Relaxed structures from a DFT study of the intrinsic stacking fault on (111) in a random fcc Al0.917Cu0.083 alloy

They can include metastable forms and reference structures, such as a clean host or a free molecule. Learned potentials proposed many of the starting structures, and made any amorphous part.

The alloy (Al66Cu6), relaxed in r2SCAN:
72
Lattice="8.3992 -4.8493 0 0 9.6986 0 -1.3999 0.8082 13.7619" pbc="T T T"
Al 7.022 -0.82 1.147
Al 0.01 1.589 1.138
Al 5.631 1.638 1.14
Al 0.006 6.507 1.118
Al 2.78 6.469 1.118
Al 1.363 8.872 1.122
Al 4.218 -0.828 1.156
Al 2.82 1.616 1.161
Al 1.428 4.034 1.154
Al 4.288 4.042 1.224
Cu 7.024 4.019 1.193
Al 5.645 6.39 1.201
Al 2.778 -0.014 3.431
Al 5.593 0.024 3.441
Al 6.957 2.509 3.413
Al -0.011 4.872 3.432
Al 4.219 7.219 3.445
Al 1.397 7.265 3.444
Al -0.072 9.694 3.411
Al 6.996 -2.44 3.461
Al 1.409 2.431 3.475
Al 4.189 2.464 3.495
Al 2.83 4.831 3.47
Cu 5.601 4.856 3.502
Al 5.601 -1.615 5.745
Al 1.409 0.836 5.722
Al 7 0.812 5.728
Al 4.181 0.866 5.739
Al 0.032 3.221 5.745
Al 5.587 3.261 5.732
Al 1.416 5.624 5.742
Al 4.186 5.615 5.709
Al 6.979 5.624 5.723
Al 2.791 8.081 5.736
Cu 2.801 3.248 5.764
Al -0.02 8.088 5.762
Al 4.204 -0.791 8.028
Al 7.024 -0.8 8.042
Al -0.04 1.559 8.02
Al 2.781 1.645 7.996
Al 5.622 1.665 8.021
Al 1.399 4.045 8.021
Al 4.203 4.036 7.983
Cu 6.984 4.031 7.995
Al 5.611 6.424 8.006
Al 2.805 6.48 8.025
Al 1.349 8.883 8.038
Al -0.012 6.474 8.054
Al 7.014 -2.394 10.315
Al 2.79 0.005 10.304
Al 5.654 0.023 10.312
Al 1.365 2.444 10.299
Al 4.189 2.431 10.307
Al 7.018 2.432 10.301
Al 5.599 4.84 10.271
Cu 0.003 4.863 10.251
Al 2.76 4.852 10.309
Al 1.36 7.241 10.349
Al 4.197 7.264 10.318
Al -0.029 9.665 10.31
Cu -0.02 8.098 12.541
Al 5.589 -1.619 12.611
Al 1.374 0.774 12.604
Al 4.212 0.81 12.603
Al 7.05 0.848 12.576
Al 2.8 3.229 12.613
Al 0.001 3.26 12.574
Al 5.645 3.254 12.607
Al 6.995 5.627 12.607
Al 1.392 5.662 12.6
Al 2.769 8.07 12.609
Al 4.229 5.632 12.653

The alloy (Al66Cu6), relaxed in r2SCAN:
72
Lattice="8.3992 -4.8493 0 0 9.6986 0 0 -1.6164 13.7615" pbc="T T T"
Al 1.37 5.74 1.045
Al 7.025 -4.053 1.122
Al 2.711 -1.603 1.083
Al 5.587 -1.59 1.138
Al 1.387 0.804 1.139
Al 4.19 0.813 1.143
Al 0.003 3.279 1.12
Al 2.811 3.252 1.129
Al 4.207 5.657 1.135
Cu 0.007 8.1 1.103
Al 7.031 0.885 1.208
Al 5.694 3.237 1.188
Al 8.351 -4.927 3.399
Al 4.157 -2.424 3.418
Al 6.973 -2.43 3.438
Al 1.374 2.417 3.428
Al 2.753 4.86 3.434
Al 1.303 7.275 3.379
Al 2.809 0.014 3.474
Al 5.59 0.048 3.48
Al 8.368 0.027 3.469
Al 4.22 2.409 3.46
Cu 6.981 2.412 3.515
Al 5.593 4.823 3.46
Al 7 -4.05 5.742
Al 2.796 -1.6 5.719
Al 5.575 -1.569 5.729
Al 8.396 -1.629 5.74
Al 1.418 0.781 5.743
Al 2.81 3.194 5.735
Al 5.58 3.184 5.712
Al 8.369 3.189 5.716
Al 4.18 5.654 5.731
Cu 4.199 0.813 5.797
Al 6.977 0.826 5.752
Al 1.374 5.66 5.786
Al 5.612 -3.22 8.019
Al 1.363 -0.88 8.023
Al 4.188 -0.786 7.998
Al 7.026 -0.763 8.022
Al 2.798 1.615 8.022
Al 5.607 1.609 8
Cu 8.395 1.601 8.049
Al 7.018 3.987 8.011
Al 4.205 4.051 8.02
Al 2.759 6.455 8.039
Al 0.031 1.609 8.054
Al 1.391 4.04 8.059
Al 4.212 -2.418 10.302
Al 7.061 -2.409 10.305
Al 0.025 0.018 10.329
Al 2.781 0.02 10.297
Al 5.612 0.005 10.32
Cu 1.413 2.425 10.288
Al 4.168 2.418 10.305
Al 7.023 2.405 10.287
Al 2.777 4.817 10.336
Al 5.608 4.84 10.315
Al 0.034 4.856 10.309
Al 1.392 7.241 10.322
Al 0.051 3.248 12.546
Cu 1.414 5.662 12.524
Al 7.008 -4.055 12.613
Al 2.809 -1.622 12.582
Al 5.649 -1.6 12.616
Al 1.414 0.822 12.574
Al 4.248 0.81 12.621
Al 5.61 3.221 12.597
Al 2.78 3.25 12.573
Al 4.153 5.657 12.6
Al 0.052 8.017 12.63
Al 7.117 0.811 12.655

The alloy (Al66Cu6), relaxed in r2SCAN:
72
Lattice="8.3992 -4.8493 0 0 9.6986 0 1.3999 0.8082 13.7616" pbc="T T T"
Al 1.368 5.745 1.05
Al 5.594 -1.623 1.135
Al 8.414 -1.605 1.126
Al 1.411 0.816 1.12
Al 4.221 0.825 1.145
Al 7.014 0.822 1.126
Cu 8.413 3.236 1.067
Al 2.831 3.267 1.134
Al 4.2 5.662 1.13
Al 2.71 8.092 1.075
Al 5.703 3.243 1.197
Al 7.058 5.587 1.167
Al 8.373 1.697 3.34
Al 8.38 -3.239 3.441
Al 4.164 -0.794 3.423
Al 6.997 -0.771 3.43
Al 2.784 1.625 3.426
Al 1.41 4.074 3.412
Cu 7.001 4.069 3.387
Al 2.797 6.481 3.414
Al 5.611 6.463 3.406
Al 1.307 8.9 3.371
Al 5.629 1.7 3.495
Al 4.287 4.054 3.485
Al 5.567 -1.629 5.725
Al 8.387 -1.644 5.734
Al 4.201 0.832 5.73
Al 6.981 0.822 5.746
Al 2.822 3.22 5.746
Al 8.305 3.232 5.662
Al 6.926 5.568 5.674
Al 1.367 5.651 5.717
Al 1.37 0.766 5.764
Cu 5.56 3.217 5.817
Al 4.17 5.643 5.76
Al 2.72 8.082 5.767
Al 8.404 -3.284 8.02
Al 4.148 -0.829 8.031
Al 7.007 -0.802 8.019
Al 2.758 1.55 8.034
Al 5.586 1.633 8.01
Al 8.433 1.673 8.016
Al 1.424 4.043 8.047
Al 4.195 4.037 8.037
Al 7.017 4.025 7.981
Al 5.61 6.467 8.022
Al 2.785 6.459 8.074
Cu 1.396 8.867 8.124
Al 7.004 -2.435 10.318
Al 2.791 -0.04 10.332
Al 5.608 -0.003 10.296
Al 8.459 0.012 10.305
Al 1.419 2.443 10.324
Al 4.181 2.442 10.306
Al 7.01 2.427 10.314
Cu 2.8 4.845 10.32
Al 5.57 4.843 10.305
Al 8.412 4.83 10.3
Al 4.177 7.237 10.337
Al 1.434 7.269 10.331
Cu 2.823 8.084 12.539
Al 5.552 -1.62 12.602
Al 8.409 -1.645 12.622
Al 1.45 0.743 12.635
Al 4.21 0.801 12.587
Al 7.033 0.808 12.599
Al 2.816 3.25 12.579
Al 5.649 3.237 12.621
Al 8.508 3.234 12.644
Al 7.011 5.648 12.617
Al 1.445 5.66 12.562
Al 4.177 5.675 12.577

The alloy (Al66Cu6), relaxed in r2SCAN:
72
Lattice="8.3992 -4.8493 0 0 9.6986 0 -1.3999 0.8082 13.7596" pbc="T T T"
Al 5.586 -1.635 1.136
Al 1.398 0.814 1.129
Al 4.197 0.814 1.146
Al 6.999 0.815 1.13
Al 0 3.239 1.123
Al 2.811 3.257 1.137
Al 1.351 5.742 1.073
Al 4.202 5.656 1.13
Cu -0.007 8.07 1.109
Al 2.699 8.088 1.085
Al 5.698 3.234 1.192
Al 7.053 5.574 1.179
Al 4.154 -0.815 3.408
Al 6.978 -0.775 3.426
Al -0.016 1.615 3.439
Al 4.231 4.031 3.444
Al 1.369 4.086 3.404
Cu 6.979 4.055 3.42
Al 5.619 6.422 3.426
Al 2.786 6.468 3.403
Al -0.065 6.563 3.362
Al 1.299 8.902 3.36
Al 2.795 1.636 3.453
Al 5.578 1.659 3.458
Al 4.204 -2.425 5.711
Al 6.993 -2.394 5.725
Al 2.778 0.02 5.707
Al 5.56 0.059 5.717
Al 1.409 2.434 5.722
Cu 4.194 2.446 5.673
Al 6.968 2.466 5.71
Al 2.814 4.809 5.717
Al 5.608 4.807 5.717
Al -0.011 4.884 5.72
Al 1.397 7.275 5.689
Al -0.051 9.677 5.704
Al 4.211 -0.816 8.022
Al 7.013 -0.795 8.046
Al -0.01 1.561 8.02
Al 2.821 1.629 7.99
Al 5.606 1.67 7.995
Al 4.236 4.02 8
Al 5.639 6.417 8.02
Al 2.805 6.461 8.013
Al 1.361 8.871 8.026
Cu 7.017 4.009 8.07
Al 1.375 4.058 8.056
Al -0.021 6.486 8.052
Al 7.032 -2.415 10.326
Al 2.808 -0.004 10.294
Al 5.663 0.007 10.31
Al 1.393 2.433 10.309
Al 4.222 2.421 10.318
Al 7.035 2.418 10.328
Al 2.773 4.841 10.317
Al 5.628 4.826 10.299
Cu -0.005 4.852 10.345
Al 1.372 7.235 10.346
Al 4.207 7.257 10.312
Al -0.007 9.656 10.332
Al 5.61 -1.657 12.618
Al 1.403 0.792 12.585
Al 4.231 0.803 12.6
Al 7.042 0.809 12.568
Al 0.015 3.238 12.575
Al 2.848 3.23 12.626
Al 5.707 3.229 12.646
Al 4.212 5.643 12.612
Al 7.048 5.579 12.647
Al 1.37 5.674 12.586
Cu 0.012 8.078 12.593
Al 2.749 8.075 12.6

The alloy (Al66Cu6), relaxed in r2SCAN:
72
Lattice="8.3992 -4.8493 0 0 9.6986 0 0 -1.6164 13.7675" pbc="T T T"
Al 2.703 -1.614 1.086
Al 5.588 -1.64 1.125
Al 1.401 0.809 1.132
Al 4.201 0.812 1.137
Al 7.004 0.813 1.131
Al 0.005 3.231 1.125
Al 2.812 3.253 1.126
Al 1.356 5.735 1.073
Al 4.2 5.652 1.13
Al 7.055 -4.129 1.187
Al 5.694 3.232 1.193
Cu 8.393 3.22 1.162
Al 5.621 -3.28 3.423
Al 8.388 -3.237 3.444
Al 1.309 -0.806 3.374
Al 4.163 -0.824 3.405
Al 6.979 -0.785 3.423
Al 2.799 1.632 3.445
Al 8.344 1.704 3.379
Al 4.23 4.021 3.437
Cu 6.986 4.049 3.443
Al 1.381 4.076 3.398
Al 2.789 6.462 3.414
Al 5.578 1.65 3.454
Al 8.377 -4.872 5.694
Al 4.189 -2.425 5.714
Al 6.997 -2.418 5.731
Al 2.798 0.031 5.697
Al 8.393 0.015 5.696
Al 5.578 0.058 5.715
Al 1.425 2.42 5.727
Cu 4.201 2.425 5.672
Al 6.975 2.458 5.692
Al 2.815 4.815 5.712
Al 5.582 4.811 5.679
Al 1.376 7.287 5.718
Cu 8.378 3.247 7.918
Al 7.001 -4.095 7.991
Al 2.744 -1.592 8.007
Al 5.605 -1.605 8.011
Al 1.367 0.791 8.032
Al 4.2 0.829 7.973
Al 7.037 0.852 8.01
Al 0.026 3.23 8.033
Al 2.795 3.22 8.011
Al 5.601 3.224 7.967
Al 1.378 5.7 8.009
Al 4.192 5.663 8.011
Al 4.209 -2.412 10.299
Al 7.061 -2.448 10.311
Al 0.021 -0.024 10.295
Al 2.799 0.036 10.316
Al 5.631 0.018 10.321
Al 4.172 2.425 10.304
Al 7.02 2.443 10.292
Al 2.766 4.829 10.324
Al 5.597 4.849 10.327
Al 1.39 7.257 10.328
Cu 1.405 2.411 10.355
Al 0.043 4.83 10.352
Al 7.011 -4.09 12.626
Al 2.801 -1.631 12.59
Al 5.632 -1.623 12.598
Al 1.408 0.811 12.581
Al 4.246 0.809 12.629
Al 0.041 3.227 12.577
Al 2.772 3.246 12.581
Al 5.611 3.214 12.623
Cu 1.418 5.646 12.622
Al 4.148 5.649 12.606
Al 7.11 0.806 12.667
Al 0.053 8.002 12.662

The alloy (Al66Cu6), relaxed in r2SCAN:
72
Lattice="8.3992 -4.8493 0 0 9.6986 0 1.3999 0.8082 13.7574" pbc="T T T"
Al 5.59 -1.64 1.132
Al 8.402 -1.613 1.12
Al 1.401 0.814 1.144
Al 4.199 0.815 1.146
Al 7 0.816 1.144
Al 2.81 3.252 1.138
Al 1.345 5.737 1.085
Al 4.206 5.654 1.14
Al 2.699 8.084 1.082
Al 5.699 3.234 1.208
Cu 8.393 3.222 1.181
Al 7.052 5.577 1.196
Al 8.387 -3.235 3.444
Al 4.162 -0.823 3.401
Al 6.981 -0.787 3.429
Al 8.343 1.706 3.389
Al 4.228 4.021 3.444
Al 1.375 4.073 3.406
Al 5.618 6.418 3.43
Al 2.781 6.464 3.409
Al 1.313 8.895 3.382
Al 2.803 1.631 3.456
Al 5.579 1.655 3.469
Cu 6.988 4.053 3.483
Al 6.997 -2.415 5.735
Al 2.799 0.027 5.7
Al 8.398 0.009 5.708
Al 5.575 0.058 5.714
Al 1.423 2.415 5.732
Cu 4.195 2.428 5.709
Al 6.978 2.456 5.702
Al 2.813 4.817 5.713
Al 5.581 4.811 5.687
Al 8.371 4.824 5.693
Al 1.377 7.284 5.727
Al 4.185 7.278 5.71
Cu 8.381 3.231 7.913
Al 5.602 -1.592 8.009
Al 8.426 -1.614 8.034
Al 1.357 0.742 8
Al 4.183 0.837 7.97
Al 7.025 0.858 7.996
Al 2.802 3.238 7.995
Al 5.606 3.231 7.962
Al 7.011 5.619 7.991
Al 1.392 5.664 8.018
Al 4.204 5.676 7.996
Al 2.743 8.079 8.018
Cu 1.428 4.051 10.234
Al 8.436 -3.211 10.318
Al 4.182 -0.824 10.31
Al 7.045 -0.803 10.301
Al 2.775 1.646 10.273
Al 5.594 1.613 10.289
Al 8.418 1.608 10.263
Al 4.184 4.047 10.287
Al 7.042 4.014 10.263
Al 2.796 6.443 10.314
Al 5.627 6.451 10.287
Al 1.411 8.863 10.326
Al 5.578 -1.616 12.598
Al 8.428 -1.64 12.594
Al 4.199 0.794 12.579
Al 7.017 0.815 12.606
Al 2.794 3.227 12.565
Al 5.635 3.248 12.61
Al 8.495 3.217 12.647
Al 1.415 5.637 12.554
Al 7.025 5.646 12.612
Al 4.194 5.693 12.607
Cu 2.812 8.055 12.61
Al 1.455 0.713 12.671
